Relaxed structures from a DFT study of interstitial H near the interface of amorphous HfO2 on amorphous SiO2

They can include metastable forms and reference structures, such as a clean host or a free molecule. Learned potentials proposed many of the starting structures, and made any amorphous part.

A periodic cell (HHf40O150Si35, charge +1), relaxed in r2SCAN:
226
Lattice="11 0 0 0 11 0 0 0 24.3671" pbc="T T T"
Hf 3.423 0.024 0.105
Si 7.919 2.361 0.264
O 6.924 3.663 0.289
Hf 7.965 7.3 0.27
O 1.163 3.319 0.587
Hf 4.455 7.777 0.823
O 6.971 1.189 0.924
O 1.611 7.736 0.908
O 9.26 2.723 1.139
Hf 10.468 4.5 1.163
O 1.8 0.29 1.286
O 6.267 8.128 1.395
O 8.982 8.643 1.404
O 8.685 5.78 1.547
Hf 7.315 10.072 1.537
Hf 10.908 10.636 1.518
O 3.596 9.372 1.624
O 4.104 0.998 1.808
O 9.019 0.159 1.987
Hf 2.362 2.206 2.046
O 0.638 5.693 2.247
O 3.713 6.695 2.332
O 4.194 3.417 2.551
O 0.263 9.083 2.743
O 0.136 1.29 2.842
Hf 5.689 1.962 2.757
O 5.838 10.779 2.913
O 7.401 3.013 3.018
Hf 1.676 7.504 2.96
Hf 9.23 1.89 3.187
O 9.832 4.056 3.258
O 1.497 3.372 3.418
Hf 7.947 4.968 3.355
Hf 9.402 8.301 3.41
O 7.625 9.207 3.383
Hf 3.713 10.418 3.394
Hf 4.114 5.151 3.688
O 6.071 5.552 3.712
O 2.6 1.018 3.853
O 2.812 8.709 4.211
Hf 0.448 4.962 4.296
O 10.992 7.091 4.298
O 8.173 0.612 4.383
O 2.278 5.926 4.441
O 8.432 6.716 4.373
O 5.447 1.654 4.679
Hf 6.625 10.147 4.872
Hf 1.203 1.938 5.011
O 10.072 2.276 5.168
O 4.616 10.182 5.155
O 3.964 3.881 5.31
O 9.456 9.122 5.285
O 6.15 8.197 5.439
O 7.728 4.459 5.495
O 4.505 6.297 5.573
O 0.352 0.135 5.699
O 1.344 3.868 5.807
Hf 6.575 6.261 5.793
O 10.252 5.285 5.991
Hf 9.25 0.298 6.073
Hf 4.1 8.373 6.077
Hf 9.895 7.277 6.162
Hf 4.503 2.209 6.359
O 2.482 1.641 6.61
Hf 9.19 3.584 6.614
Hf 2.801 5.125 6.575
O 7.336 10.62 6.693
O 8.419 1.812 7.135
O 8.134 6.855 7.079
O 0.498 7.999 7.119
O 2.799 9.724 7.296
Hf 0.838 10.038 7.266
O 3.103 7.031 7.361
O 4.938 0.54 7.511
O 5.974 2.876 7.599
O 5.085 8.704 7.844
O 9.814 10.311 7.774
O 3.478 3.677 7.919
O 0.021 3.046 7.973
O 1.307 5.455 8.046
O 5.907 5.788 8.001
Hf 6.812 0.966 8.229
Hf 1.855 2.234 8.505
O 8.839 4.252 8.483
O 0.909 0.465 8.691
Hf 1.699 7.373 8.782
Hf 7.853 6.054 8.949
Hf 4.055 10.323 8.915
Hf 5.16 3.996 9.232
Hf 10.856 4.615 9.251
O 9.845 6.479 9.275
Hf 4.943 7.368 9.331
O 3.363 1.253 9.477
O 0.464 8.931 9.547
O 8.468 1.126 9.646
O 3.217 8.467 9.622
O 6.113 10.418 9.571
Hf 10.108 10.807 9.745
O 6.966 7.593 9.813
O 3.841 5.766 9.863
O 6.003 2.191 10.043
O 6.905 4.639 10.171
O 1.413 3.497 10.261
O 1.112 6.253 10.508
Hf 7.995 2.913 10.585
O 9.09 9.262 10.651
O 9.87 3.679 10.893
Hf 10.461 7.688 10.901
O 4.021 3.616 10.973
Hf 7.078 9.346 11.001
O 10.875 0.88 11.156
O 5.136 8.32 11.29
O 3.897 10.56 11.261
Hf 4.204 1.641 11.386
Hf 2.62 5.04 11.414
Hf 0.297 2.597 11.917
O 9.043 6.637 11.909
O 7.367 10.907 12.129
Si 4.208 9.298 12.223
O 2.405 1.883 12.363
O 7.853 2.45 12.447
O 0.403 7.983 12.572
O 5.439 1.551 12.899
O 3.528 5.926 12.908
Si 7.008 1.186 13.039
O 1.072 4.335 12.965
O 7.303 8.204 12.964
O 2.995 8.692 13.104
Si 8.45 7.066 13.328
O 5.272 9.745 13.403
O 0.343 1.884 13.788
Si 1.882 1.438 13.875
Si 0.106 7.659 14.118
Si 6.204 8.653 14.139
O 2.07 10.875 14.063
O 9.662 4.154 14.198
O 7.744 5.879 14.16
Si 4.324 6.051 14.299
O 9.498 7.834 14.304
Si 0.254 4.587 14.401
O 5.381 7.298 14.378
Si 2.379 9.366 14.463
O 7.459 0.895 14.561
O 5.043 4.614 14.556
O 0.452 6.17 14.595
O 2.771 2.232 14.943
O 1.022 8.666 14.978
Si 8.419 4.737 15.101
O 7.088 9.345 15.3
O 3.4 6.319 15.624
O 7.198 3.833 15.721
O 3.428 9.343 15.701
O 0.674 3.933 15.819
Si 7.576 10.855 15.769
Si 5.575 3.965 15.952
O 4.875 2.551 16.356
O 9.212 5.371 16.361
O 9.049 10.974 16.447
Si 3.325 2.073 16.451
O 6.535 0.259 16.925
O 0.155 1.548 16.923
O 3.024 0.573 16.957
O 5.057 4.963 17.148
Si 4.114 6.296 17.085
Si 0.789 3.046 17.162
Si 3.28 10.003 17.179
O 5.16 7.522 17.296
O 2.392 2.977 17.434
Si 9.897 0.761 17.59
O 7.529 6.665 17.795
Si 8.861 5.806 17.865
O 2.226 9.114 18.044
O 4.58 9.957 18.093
O 2.992 6.514 18.235
Si 6.081 10.441 18.222
O 9.04 1.903 18.406
Si 6.371 7.578 18.368
O 0.021 3.614 18.495
O 10.06 6.69 18.47
O 6.944 9.091 18.491
O 10.362 10.687 18.713
O 8.564 4.497 18.764
Si 2.493 7.851 19.04
Si 9.548 3.276 19.131
O 6.176 0.408 19.476
O 5.873 7.001 19.805
O 1.147 7.492 19.821
Si 10.566 7.239 19.893
O 3.593 8.251 20.184
Si 9.962 10.247 20.222
O 9.843 8.634 20.294
O 8.548 10.911 20.643
Si 7.091 0.586 20.761
O 9.487 3.161 20.77
Si 4.773 7.421 20.912
O 7.1 2.18 20.97
O 10.245 6.095 21.013
O 0.1 10.774 21.246
O 4.07 6.084 21.541
Si 8.205 3.038 21.761
O 5.589 8.303 22.023
O 6.324 10.899 22.006
O 7.503 4.442 22.238
O 2.371 4.087 22.566
Si 10.367 6.223 22.621
Si 0.675 0.236 22.676
O 0.849 1.877 22.69
Si 3.647 5.082 22.73
O 0.843 6.915 22.811
H 2.704 9.178 22.882
Si 6.158 9.571 22.87
O 2.202 10.659 22.902
O 8.486 2.169 23.122
O 4.929 4.184 23.083
O 9.193 7.167 23.151
O 3.076 8.317 23.247
Si 1.838 2.855 23.499
Si 6.434 4.649 23.459
O 10.368 4.921 23.588
Si 1.994 7.229 23.836
O 7.455 9.261 23.794
O 10.761 10.717 23.902
O 3.193 6.058 24.01
O 6.334 6.171 23.999
O 5.056 9.897 24.025
O 3.104 2.048 24.144

A periodic cell (HHf40O150Si35, net moment 1 μB), relaxed in r2SCAN:
226
Lattice="11 0 0 0 11 0 0 0 24.3671" pbc="T T T"
O 6.991 3.794 0.023
Si 7.885 2.439 0.163
Hf 7.976 7.404 0.15
Hf 3.335 10.849 0.154
O 1.109 3.356 0.623
O 6.873 1.359 0.877
Hf 4.226 7.65 0.942
O 9.193 2.852 1.073
O 1.843 7.516 1.098
O 6.186 8.072 1.149
O 1.636 0.111 1.196
Hf 10.485 4.583 1.183
O 9.046 8.824 1.306
Hf 10.686 10.517 1.338
Hf 7.158 10.121 1.425
O 8.684 5.999 1.635
O 3.608 9.416 1.798
O 8.861 0.241 1.858
O 3.927 0.964 1.874
Hf 2.086 2.01 2.032
O 0.622 5.68 2.364
O 4.16 3.45 2.544
O 0.034 1.272 2.609
O 3.669 6.745 2.629
Hf 5.586 2 2.677
O 0.192 9.034 2.715
O 5.828 10.825 2.91
O 7.329 3.029 2.996
Hf 9.162 1.902 3.092
Hf 1.643 7.525 3.135
O 7.528 9.098 3.215
O 9.76 4.068 3.251
Hf 7.897 4.985 3.313
Hf 9.322 8.213 3.292
O 1.393 3.285 3.466
Hf 3.71 10.461 3.484
Hf 4.064 5.092 3.726
O 6.019 5.503 3.752
O 2.41 0.925 3.876
O 8.17 0.571 4.321
Hf 0.39 4.916 4.343
O 10.906 7.079 4.333
O 8.36 6.676 4.41
O 2.745 8.756 4.382
O 5.276 1.68 4.611
O 2.196 5.897 4.581
Hf 6.677 10.045 4.795
Hf 1.159 1.936 5.084
O 10.037 2.264 5.128
O 9.297 9.098 5.188
O 4.696 10.149 5.193
O 3.898 3.871 5.373
O 6.146 8.139 5.432
O 7.682 4.411 5.499
O 4.472 6.277 5.627
O 0.301 0.103 5.686
Hf 6.538 6.207 5.792
O 1.294 3.841 5.873
Hf 9.214 0.277 6.023
O 10.196 5.28 6.031
Hf 9.815 7.293 6.131
Hf 4.098 8.354 6.087
Hf 4.478 2.192 6.356
O 2.464 1.606 6.639
Hf 9.138 3.567 6.594
Hf 2.758 5.135 6.602
O 7.299 10.607 6.646
O 8.401 1.779 7.111
O 8.085 6.821 7.093
O 0.444 7.993 7.104
Hf 0.813 10.024 7.249
O 2.772 9.702 7.327
O 3.118 7.021 7.435
O 4.904 0.527 7.523
O 5.956 2.855 7.598
O 9.779 10.273 7.741
O 5.073 8.707 7.863
O 10.994 3.017 8.002
O 3.436 3.661 7.962
O 5.861 5.751 8.033
O 1.264 5.468 8.064
Hf 6.793 0.924 8.19
Hf 1.836 2.227 8.519
O 8.799 4.213 8.486
O 0.869 0.449 8.68
Hf 1.663 7.383 8.788
Hf 4.03 10.306 8.92
Hf 7.816 6.022 8.954
Hf 5.126 3.979 9.236
Hf 10.823 4.6 9.246
O 9.799 6.45 9.309
Hf 4.906 7.348 9.32
O 3.326 1.235 9.488
O 8.435 1.102 9.618
O 0.423 8.925 9.552
O 6.109 10.406 9.563
O 3.187 8.459 9.652
Hf 10.08 10.79 9.713
O 6.937 7.569 9.811
O 3.82 5.755 9.907
O 5.964 2.174 10.05
O 6.877 4.614 10.186
O 1.39 3.507 10.272
Hf 7.976 2.894 10.549
O 1.095 6.268 10.525
O 9.063 9.247 10.64
O 9.843 3.675 10.897
Hf 10.426 7.671 10.905
O 3.995 3.61 10.999
Hf 7.056 9.33 10.982
O 10.82 0.878 11.139
O 3.898 10.554 11.244
O 5.125 8.3 11.284
Hf 4.204 1.637 11.371
Hf 2.602 5.043 11.437
Hf 0.275 2.587 11.895
O 9.018 6.631 11.944
O 7.336 10.882 12.134
Si 4.185 9.28 12.192
O 2.375 1.865 12.324
O 7.846 2.43 12.415
O 0.357 7.985 12.582
O 5.424 1.546 12.9
Si 6.993 1.18 13.02
O 1.034 4.338 12.958
O 3.49 5.89 12.987
O 7.276 8.204 12.978
O 2.942 8.674 13.028
Si 8.421 7.071 13.353
O 5.222 9.734 13.392
Si 1.87 1.428 13.836
O 0.337 1.895 13.78
O 2.025 10.86 14.018
Si 0.072 7.656 14.127
Si 6.169 8.664 14.137
O 7.727 5.891 14.206
O 9.655 4.176 14.28
O 9.47 7.838 14.333
Si 0.254 4.59 14.405
Si 4.323 6.04 14.355
O 5.359 7.306 14.394
Si 2.339 9.347 14.389
O 7.449 0.912 14.546
O 5.082 4.621 14.601
O 0.441 6.174 14.609
O 2.813 2.196 14.88
O 1 8.666 14.968
Si 8.425 4.784 15.171
O 7.049 9.376 15.293
O 3.43 9.303 15.583
O 3.461 6.3 15.725
Si 7.647 10.857 15.726
O 7.237 3.838 15.778
O 0.729 3.925 15.8
Si 5.615 3.937 15.977
O 4.955 2.483 16.284
O 9.184 10.926 16.261
Si 3.404 2.03 16.372
O 9.166 5.477 16.43
O 0.293 1.476 16.823
O 3.106 0.538 16.888
O 6.766 0.299 16.997
Si 0.897 2.983 17.097
Si 3.349 9.966 17.053
O 5.065 4.86 17.216
Si 4.203 6.247 17.174
Si 10.001 0.696 17.437
O 2.499 2.945 17.361
O 5.329 7.393 17.384
O 4.726 9.849 17.819
Si 8.944 5.767 17.996
O 2.305 9.13 17.967
O 9.146 1.846 18.232
O 7.606 6.578 18.211
Si 6.158 10.408 18.176
O 3.108 6.557 18.33
O 0.164 3.503 18.455
O 7.036 9.084 18.505
O 10.181 6.633 18.551
Si 6.436 7.576 18.551
O 10.393 10.615 18.584
O 8.731 4.386 18.798
Si 2.576 7.934 19.038
Si 9.696 3.136 19.064
O 6.013 0.331 19.465
O 1.23 7.609 19.812
Si 10.673 7.283 19.938
O 5.862 7.206 20.023
Si 9.935 10.282 20.105
O 3.609 8.482 20.18
O 9.927 8.68 20.294
O 8.462 10.841 20.436
Si 7.043 0.573 20.66
O 9.684 2.887 20.68
O 7.208 2.16 20.774
O 10.988 0.029 21.104
O 10.449 6.204 21.128
Si 4.686 7.633 21.052
Si 8.357 2.904 21.624
O 3.89 6.351 21.63
O 6.337 0.013 21.984
O 7.807 4.38 21.957
H 2.264 10.174 22.035
O 5.353 8.562 22.214
Si 0.513 0.569 22.527
O 0.848 2.164 22.598
O 5.176 4.307 22.58
O 2.099 10.932 22.612
Si 10.567 6.501 22.718
O 2.548 4.25 22.807
Si 3.862 5.236 22.821
O 1.014 7.266 22.907
O 8.492 2.091 23.042
Si 6.127 9.774 22.962
Si 6.666 4.705 23.073
O 9.406 7.479 23.186
O 6.782 6.238 23.466
Si 1.886 2.978 23.558
O 10.512 5.203 23.688
O 3.039 8.842 23.742
O 7.492 9.369 23.727
O 10.638 0.041 23.751
Si 1.542 8.242 24.073
O 2.965 1.946 24.201
O 3.966 6.024 24.21
O 5.288 10.352 24.237

A periodic cell (HHf40O150Si35, net moment 1 μB), relaxed in r2SCAN:
226
Lattice="11 0 0 0 11 0 0 0 24.3671" pbc="T T T"
O 6.999 3.649 0.051
Hf 3.263 10.93 0.101
Si 7.957 2.344 0.2
Hf 7.916 7.345 0.188
O 1.2 3.421 0.547
O 6.964 1.257 0.942
Hf 4.119 7.725 0.86
O 1.579 0.56 1.145
O 9.274 2.755 1.107
O 1.771 7.598 1.063
Hf 10.49 4.558 1.172
O 6.089 8.1 1.153
O 8.939 8.651 1.427
Hf 7.21 10.06 1.484
O 8.638 5.828 1.563
Hf 10.885 10.534 1.59
O 3.431 9.504 1.744
O 8.991 0.163 1.814
O 4.024 0.979 1.789
Hf 2.399 2.294 1.978
O 0.566 5.718 2.348
O 4.164 3.446 2.516
O 3.629 6.749 2.557
Hf 5.643 1.947 2.684
O 0.212 9.065 2.854
O 5.8 10.785 2.92
O 7.318 3.034 2.98
O 10.985 1.082 3.108
Hf 9.164 1.855 3.141
Hf 1.642 7.499 3.102
O 1.337 3.327 3.345
O 9.748 4.038 3.274
Hf 7.892 4.962 3.294
O 7.503 9.111 3.31
Hf 9.296 8.229 3.389
Hf 3.705 10.482 3.453
Hf 4.075 5.144 3.718
O 6.02 5.532 3.73
O 2.535 1.051 3.805
O 8.123 0.559 4.324
Hf 0.352 4.924 4.333
O 2.76 8.746 4.341
O 8.356 6.667 4.399
O 10.904 7.07 4.367
O 2.189 5.887 4.54
O 5.324 1.666 4.612
Hf 1.089 1.879 4.944
Hf 6.612 10.069 4.851
O 9.963 2.268 5.191
O 4.632 10.172 5.21
O 3.884 3.86 5.319
O 9.3 9.098 5.267
O 6.103 8.148 5.446
O 7.648 4.415 5.511
O 4.452 6.264 5.591
O 0.28 0.1 5.724
O 1.272 3.798 5.79
Hf 6.526 6.208 5.787
Hf 9.186 0.281 6.048
O 10.18 5.265 6.048
Hf 4.058 8.355 6.076
Hf 9.826 7.274 6.173
Hf 4.43 2.174 6.321
O 2.417 1.592 6.583
Hf 9.1 3.565 6.61
Hf 2.725 5.11 6.562
O 7.275 10.609 6.675
O 8.353 1.783 7.136
O 8.066 6.819 7.089
O 0.441 7.988 7.121
O 2.743 9.694 7.329
Hf 0.783 10.025 7.287
O 3.088 7.004 7.393
O 4.875 0.529 7.517
O 5.904 2.86 7.572
O 9.751 10.293 7.768
O 3.408 3.656 7.918
O 5.044 8.704 7.86
O 10.969 3.026 7.998
O 1.25 5.451 8.038
O 5.845 5.76 8.014
Hf 6.75 0.95 8.208
Hf 1.81 2.219 8.457
O 8.771 4.202 8.524
O 0.845 0.456 8.709
Hf 1.664 7.365 8.778
Hf 4.003 10.306 8.913
Hf 7.8 6.028 8.95
Hf 5.101 3.984 9.204
Hf 10.816 4.599 9.249
O 9.788 6.457 9.287
Hf 4.897 7.351 9.318
O 3.304 1.244 9.469
O 0.421 8.919 9.542
O 8.42 1.119 9.632
O 3.175 8.448 9.646
O 6.078 10.412 9.568
Hf 10.048 10.81 9.736
O 6.926 7.577 9.806
O 3.789 5.758 9.875
O 5.955 2.184 10.019
O 6.835 4.633 10.177
O 1.382 3.501 10.26
Hf 7.969 2.929 10.528
O 1.076 6.252 10.509
O 9.05 9.244 10.635
O 9.843 3.679 10.905
Hf 10.424 7.676 10.891
O 3.986 3.614 10.978
Hf 7.042 9.338 10.978
O 10.797 0.866 11.18
O 3.867 10.553 11.238
Hf 4.187 1.639 11.347
O 5.112 8.304 11.282
Hf 2.593 5.038 11.424
Hf 0.277 2.585 11.89
O 9.025 6.628 11.94
O 7.346 10.897 12.112
Si 4.177 9.289 12.191
O 2.377 1.867 12.326
O 7.824 2.46 12.394
O 0.367 7.997 12.564
O 5.417 1.543 12.87
O 1.041 4.342 12.949
Si 6.991 1.197 12.99
O 3.487 5.893 12.972
O 7.285 8.213 12.963
O 2.954 8.683 13.057
Si 8.431 7.082 13.346
O 5.232 9.751 13.374
Si 1.876 1.438 13.842
O 0.346 1.909 13.785
O 2.038 10.872 14.042
Si 0.084 7.669 14.11
Si 6.177 8.677 14.118
O 7.741 5.913 14.217
O 9.661 4.185 14.267
Si 4.326 6.053 14.336
O 9.482 7.857 14.318
Si 0.26 4.599 14.393
O 5.361 7.32 14.363
Si 2.353 9.36 14.416
O 7.467 0.932 14.512
O 5.088 4.637 14.588
O 0.446 6.184 14.59
O 2.819 2.207 14.887
O 1.008 8.671 14.969
Si 8.435 4.789 15.165
O 7.057 9.394 15.27
O 3.436 9.318 15.622
O 3.483 6.325 15.718
Si 7.635 10.883 15.7
O 7.245 3.841 15.759
O 0.733 3.945 15.795
Si 5.626 3.959 15.965
O 4.956 2.515 16.288
O 9.157 10.946 16.28
Si 3.411 2.051 16.379
O 9.18 5.454 16.438
O 0.283 1.498 16.809
O 6.704 0.341 16.931
O 3.137 0.56 16.913
Si 0.895 3.001 17.089
Si 3.366 9.988 17.092
O 5.101 4.895 17.204
Si 4.258 6.292 17.151
O 5.404 7.427 17.317
Si 10.004 0.708 17.438
O 2.494 2.96 17.364
O 4.735 9.861 17.885
Si 8.973 5.757 18.003
O 2.314 9.166 18.013
Si 6.187 10.441 18.145
O 7.659 6.605 18.222
O 9.153 1.842 18.261
O 3.196 6.618 18.332
O 7.114 9.133 18.396
O 0.164 3.51 18.455
O 10.235 6.593 18.546
Si 6.499 7.634 18.493
O 10.446 10.627 18.568
O 8.732 4.386 18.82
Si 9.704 3.139 19.082
Si 2.609 7.955 19.065
O 6.124 0.343 19.452
O 1.276 7.55 19.822
Si 10.714 7.243 19.939
O 5.911 7.339 19.972
Si 10.023 10.256 20.092
O 3.611 8.522 20.23
O 9.983 8.657 20.258
O 8.571 10.836 20.467
Si 7.134 0.538 20.671
O 9.739 2.882 20.701
O 7.281 2.123 20.826
Si 4.738 7.664 21.035
O 10.441 6.182 21.13
O 0.11 10.936 21.12
Si 1.331 0.95 21.448
O 4.007 6.319 21.538
Si 8.43 2.858 21.68
H 2.684 10.167 21.911
O 7.846 4.317 22.039
O 6.405 10.947 21.963
O 2.513 0.048 22.287
O 5.373 8.526 22.26
O 1.029 2.146 22.511
O 5.179 4.252 22.62
O 2.567 4.321 22.709
Si 10.517 6.491 22.725
Si 3.906 5.261 22.768
O 0.917 7.307 22.927
Si 6.117 9.772 22.995
O 8.588 2.014 23.084
Si 6.671 4.607 23.134
O 9.28 7.391 23.168
Si 1.986 3.037 23.497
O 6.725 6.127 23.567
O 10.502 5.178 23.684
O 2.922 8.927 23.692
O 7.464 9.37 23.803
Si 1.41 8.353 24.046
O 3.135 2.078 24.126
O 3.937 6.095 24.135
O 5.193 10.385 24.178
O 0.388 9.57 24.266

A periodic cell (HHf40O150Si35, charge +1), relaxed in r2SCAN:
226
Lattice="11 0 0 0 11 0 0 0 24.3671" pbc="T T T"
O 6.968 3.639 0.084
Si 7.961 2.358 0.21
Hf 7.985 7.309 0.225
Hf 3.412 10.902 0.153
O 1.149 3.299 0.577
Hf 4.268 7.704 0.792
O 6.99 1.25 0.952
O 9.271 2.792 1.103
O 0.96 8.457 1.099
O 1.657 0.315 1.156
Hf 10.529 4.578 1.185
O 6.189 8.043 1.165
O 9.095 8.692 1.417
Hf 7.268 10.105 1.464
O 8.673 5.844 1.582
Hf 10.921 10.41 1.663
O 9.057 0.172 1.783
O 4.034 0.943 1.831
O 3.566 9.397 1.767
Hf 2.309 2.17 2.031
O 0.639 5.815 2.269
O 3.445 6.768 2.382
O 4.112 3.418 2.511
Hf 5.644 1.984 2.715
O 0.098 1.18 2.925
O 5.852 10.822 2.928
O 7.364 3.01 3
Hf 9.217 1.868 3.105
Hf 1.561 7.634 3.109
O 9.792 4.083 3.243
O 7.493 9.1 3.25
O 0.114 9.285 3.239
Hf 7.883 4.957 3.313
O 1.401 3.374 3.368
Hf 9.271 8.247 3.427
Hf 3.748 10.463 3.462
Hf 4.008 5.167 3.65
O 5.976 5.519 3.655
O 2.536 1.012 3.843
O 8.202 0.531 4.281
Hf 0.383 4.967 4.314
O 10.888 7.087 4.34
O 2.762 8.761 4.329
O 8.33 6.666 4.402
O 2.182 5.971 4.515
O 5.327 1.71 4.624
Hf 6.665 10.052 4.843
Hf 1.119 1.925 4.981
O 9.995 2.288 5.144
O 4.68 10.172 5.195
O 3.873 3.906 5.273
O 9.185 9.079 5.319
O 6.127 8.147 5.444
O 7.649 4.421 5.476
O 4.441 6.302 5.546
O 0.282 0.131 5.706
O 1.277 3.856 5.785
Hf 6.513 6.205 5.781
O 10.183 5.291 6.012
Hf 9.193 0.307 6.051
Hf 4.081 8.377 6.091
Hf 9.809 7.283 6.205
Hf 4.436 2.236 6.333
O 2.419 1.645 6.592
Hf 9.121 3.592 6.599
Hf 2.742 5.154 6.551
O 7.271 10.661 6.661
O 8.366 1.818 7.111
O 8.051 6.811 7.084
O 0.453 8.019 7.093
O 2.756 9.726 7.299
Hf 0.797 10.057 7.275
O 3.132 7.023 7.418
O 4.869 0.577 7.499
O 5.916 2.905 7.571
O 5.056 8.748 7.849
O 9.764 10.319 7.758
O 3.422 3.698 7.9
O 10.977 3.06 7.974
O 1.254 5.487 8.008
O 5.84 5.783 8.007
Hf 6.748 0.992 8.199
Hf 1.813 2.255 8.483
O 8.779 4.239 8.497
O 0.858 0.487 8.698
Hf 1.662 7.392 8.77
Hf 4.01 10.347 8.907
Hf 7.8 6.057 8.964
Hf 5.1 4.018 9.222
Hf 10.822 4.635 9.234
O 9.805 6.503 9.222
Hf 4.884 7.382 9.304
O 3.317 1.287 9.468
O 0.423 8.947 9.528
O 6.071 10.458 9.55
O 8.421 1.15 9.613
O 3.168 8.493 9.623
Hf 10.052 10.841 9.73
O 6.914 7.621 9.774
O 3.793 5.791 9.9
O 5.955 2.22 10.019
O 6.842 4.661 10.175
O 1.382 3.532 10.256
Hf 7.972 2.95 10.531
O 1.071 6.265 10.48
O 9.052 9.279 10.628
O 9.842 3.719 10.888
Hf 10.415 7.696 10.864
O 3.979 3.647 10.992
Hf 7.036 9.368 10.96
O 10.799 0.911 11.161
O 3.864 10.588 11.236
O 5.098 8.341 11.259
Hf 4.18 1.67 11.365
Hf 2.592 5.075 11.449
O 8.97 6.634 11.832
Hf 0.269 2.626 11.898
O 7.333 10.921 12.099
Si 4.165 9.316 12.185
O 2.368 1.902 12.336
O 7.84 2.475 12.392
O 0.368 7.903 12.544
O 5.422 1.577 12.872
O 7.263 8.211 12.912
Si 6.994 1.218 12.989
O 1.022 4.369 12.977
O 3.466 5.911 13.019
O 2.932 8.708 13.036
Si 8.392 7.05 13.261
O 5.223 9.759 13.372
Si 1.86 1.455 13.848
O 0.331 1.935 13.787
O 2.018 10.888 14.026
O 7.694 5.864 14.1
Si 0.064 7.634 14.098
Si 6.18 8.678 14.092
O 9.453 7.789 14.247
O 9.659 4.22 14.333
Si 0.261 4.605 14.444
Si 4.325 6.067 14.377
O 5.366 7.329 14.366
Si 2.31 9.371 14.396
O 7.47 0.939 14.505
O 5.068 4.64 14.617
O 0.464 6.188 14.664
O 2.807 2.196 14.907
O 0.946 8.7 14.921
Si 8.387 4.834 15.152
O 7.087 9.382 15.227
O 3.373 9.298 15.618
O 7.237 3.844 15.75
Si 7.658 10.867 15.668
O 0.721 3.932 15.844
O 3.537 6.357 15.789
Si 5.621 3.938 15.976
O 9.185 10.926 16.226
O 4.973 2.481 16.27
Si 3.429 2.03 16.387
O 9.001 5.639 16.418
O 0.313 1.453 16.81
O 6.734 0.289 16.915
O 3.197 0.539 16.936
Si 0.914 2.958 17.116
Si 3.38 9.961 17.089
O 5.092 4.832 17.244
Si 4.335 6.276 17.208
Si 10.027 0.651 17.408
O 2.514 2.929 17.381
O 5.576 7.308 17.372
O 4.78 9.751 17.817
Si 8.98 5.739 18.021
O 2.344 9.189 18.072
Si 6.207 10.385 18.117
O 9.176 1.753 18.273
O 3.308 6.676 18.401
O 0.19 3.425 18.5
O 10.336 6.457 18.527
O 7.149 9.108 18.455
O 10.437 10.525 18.507
O 7.784 6.61 18.585
Si 6.563 7.603 18.619
O 8.742 4.292 18.685
Si 9.704 3.073 19.069
Si 2.644 7.981 19.118
O 6.124 0.316 19.405
O 1.301 7.537 19.833
Si 10.749 7.175 19.907
Si 10.019 10.168 20.026
O 5.87 7.369 20.069
O 9.962 8.569 20.202
O 3.583 8.541 20.359
O 8.598 10.798 20.459
Si 7.129 0.449 20.638
O 9.656 2.884 20.697
O 7.215 2.025 20.893
O 0.17 10.84 20.998
O 10.505 6.147 21.139
Si 4.681 7.601 21.126
O 3.916 6.24 21.554
Si 8.36 2.833 21.68
H 2.933 10.219 21.695
O 6.38 10.732 21.864
O 7.742 4.282 22.04
O 2.624 10.969 22.235
Si 0.963 0.205 22.327
O 5.312 8.379 22.437
O 2.481 4.142 22.716
O 5.106 4.239 22.712
Si 10.53 6.49 22.72
O 0.914 1.774 22.75
Si 3.778 5.178 22.794
O 0.889 7.39 22.965
Si 6.174 9.652 23.002
O 8.579 2.018 23.096
O 9.278 7.381 23.135
Si 6.613 4.598 23.176
Si 1.91 2.854 23.53
O 0.533 10.069 23.491
O 6.72 6.114 23.638
O 10.552 5.196 23.695
O 2.916 8.88 23.805
O 7.542 9.328 23.803
Si 1.315 8.608 23.898
O 3.755 6.072 24.129
O 3.115 1.973 24.167
O 5.31 10.31 24.219
